Relaxed crystal structures

Cu2Ti3O8 (C2/m), relaxed in r2SCAN+U+rVV10:
{"group": "C2/m", "cell": {"a": 9.628, "b": 5.805, "c": 5.108, "beta": 99.84}, "sites": [["Cu", "4i", 0.281, 0, 0.9454], ["Ti", "2a", 0, 0, 0], ["Ti", "4h", 0, 0.2624, 0.5], ["O", "4i", 0.0998, 0, 0.3554], ["O", "4i", 0.3948, 0, 0.6184], ["O", "8j", 0.1217, 0.2309, 0.8628]]}

CuCrO4 (Cmcm), relaxed in r2SCAN+U+rVV10:
{"group": "Cmcm", "cell": {"a": 5.417, "b": 8.686, "c": 5.877}, "sites": [["Cu", "4a", 0, 0, 0], ["Cr", "4c", 0, 0.3677, 0.25], ["O", "8f", 0, 0.2622, 0.0294], ["O", "8g", 0.2601, 0.4804, 0.25]]}

CuCrO4 (Imma), relaxed in r2SCAN+U+rVV10:
{"group": "Imma", "cell": {"a": 5.49, "b": 5.842, "c": 8.709}, "sites": [["Cu", "4a", 0, 0, 0], ["Cr", "4e", 0, 0.25, 0.3824], ["O", "8h", 0, 0.0296, 0.2765], ["O", "8i", 0.2377, 0.25, 0.0085]]}

Cu2B2O5 (C2/m), relaxed in r2SCAN+U+rVV10:
{"group": "C2/m", "cell": {"a": 13.868, "b": 2.923, "c": 9.418, "beta": 112.42}, "sites": [["Cu", "4i", 0.624, 0, 0.0658], ["Cu", "4i", 0.6847, 0, 0.5881], ["B", "4i", 0.069, 0, 0.3017], ["B", "4i", 0.127, 0, 0.7962], ["O", "4i", 0.0784, 0, 0.1636], ["O", "4i", 0.1496, 0, 0.9487], ["O", "4i", 0.1564, 0, 0.4362], ["O", "4i", 0.2056, 0, 0.739], ["O", "4i", -0.0266, 0, 0.3155]]}

CuSiO3 (Pmma), relaxed in r2SCAN+U+rVV10:
{"group": "Pmma", "cell": {"a": 19.291, "b": 2.839, "c": 4.582}, "sites": [["Cu", "2a", 0, 0, 0], ["Cu", "2e", 0.25, 0, 0.3014], ["Si", "4j", 0.1064, 0.5, 0.4464], ["O", "4i", 0.1004, 0, 0.6323], ["O", "4j", 0.1835, 0.5, 0.3022], ["O", "4j", 0.0452, 0.5, 0.2091]]}

CuCrO4 (Cmcm), relaxed in r2SCAN+U+rVV10:
{"group": "Cmcm", "cell": {"a": 5.842, "b": 17.487, "c": 5.456}, "sites": [["Cu", "8g", 0.2506, 0.1263, 0.25], ["Cr", "4c", 0, 0.9352, 0.25], ["Cr", "4c", 0, 0.3104, 0.25], ["O", "8g", 0.2211, 0.9878, 0.25], ["O", "8g", 0.2215, 0.258, 0.25], ["O", "8f", 0, 0.1199, 0.4887], ["O", "8f", 0, 0.6341, 0.4891]]}

CuGeO3 (P2/m), relaxed in r2SCAN+U+rVV10:
{"group": "P2/m", "cell": {"a": 4.675, "b": 2.952, "c": 18.241, "beta": 89.99}, "sites": [["Cu", "1a", 0, 0, 0], ["Cu", "1g", 0.5, 0, 0.5], ["Cu", "2m", 0.0284, 0, 0.7598], ["Ge", "2n", -0.0358, 0.5, 0.6126], ["Ge", "2n", 0.4359, 0.5, 0.8848], ["O", "2m", 0.1716, 0, 0.6017], ["O", "2m", 0.6496, 0, 0.8826], ["O", "2n", 0.8559, 0.5, 0.7049], ["O", "2n", 0.217, 0.5, 0.8077], ["O", "2n", 0.2259, 0.5, 0.9635], ["O", "2n", 0.6979, 0.5, 0.5471]]}

CuSiO3 (P2/m), relaxed in r2SCAN+U+rVV10:
{"group": "P2/m", "cell": {"a": 4.566, "b": 2.837, "c": 27.648, "beta": 95.64}, "sites": [["Cu", "1a", 0, 0, 0], ["Cu", "1c", 0, 0, 0.5], ["Cu", "2m", 0.0862, 0, 0.1571], ["Cu", "2m", 0.3392, 0, 0.3262], ["Si", "2n", 0.6282, 0.5, 0.078], ["Si", "2n", 0.5709, 0.5, 0.2323], ["Si", "2n", 0.4073, 0.5, 0.4257], ["O", "2m", 0.4369, 0, 0.0778], ["O", "2m", 0.7581, 0, 0.23], ["O", "2m", 0.5963, 0, 0.4319], ["O", "2n", 0.7992, 0.5, 0.0296], ["O", "2n", 0.8518, 0.5, 0.127], ["O", "2n", 0.3206, 0.5, 0.1871], ["O", "2n", 0.4354, 0.5, 0.2844], ["O", "2n", 0.2543, 0.5, 0.3699], ["O", "2n", 0.1809, 0.5, 0.4665]]}

CuSiO3 (P2/m), relaxed in r2SCAN+U:
{"group": "P2/m", "cell": {"a": 4.768, "b": 2.84, "c": 27.979, "beta": 90.32}, "sites": [["Cu", "1a", 0, 0, 0], ["Cu", "1c", 0, 0, 0.5], ["Cu", "2m", -0.0293, 0, 0.1564], ["Cu", "2m", 0.305, 0, 0.3275], ["Si", "2n", 0.5915, 0.5, 0.0756], ["Si", "2n", 0.4183, 0.5, 0.2271], ["Si", "2n", 0.4353, 0.5, 0.4276], ["O", "2m", 0.41, 0, 0.0747], ["O", "2m", 0.5951, 0, 0.2214], ["O", "2m", 0.6124, 0, 0.4332], ["O", "2n", 0.7905, 0.5, 0.0291], ["O", "2n", 0.7702, 0.5, 0.125], ["O", "2n", 0.1749, 0.5, 0.1871], ["O", "2n", 0.2996, 0.5, 0.2815], ["O", "2n", 0.3105, 0.5, 0.3734], ["O", "2n", 0.1969, 0.5, 0.4681]]}
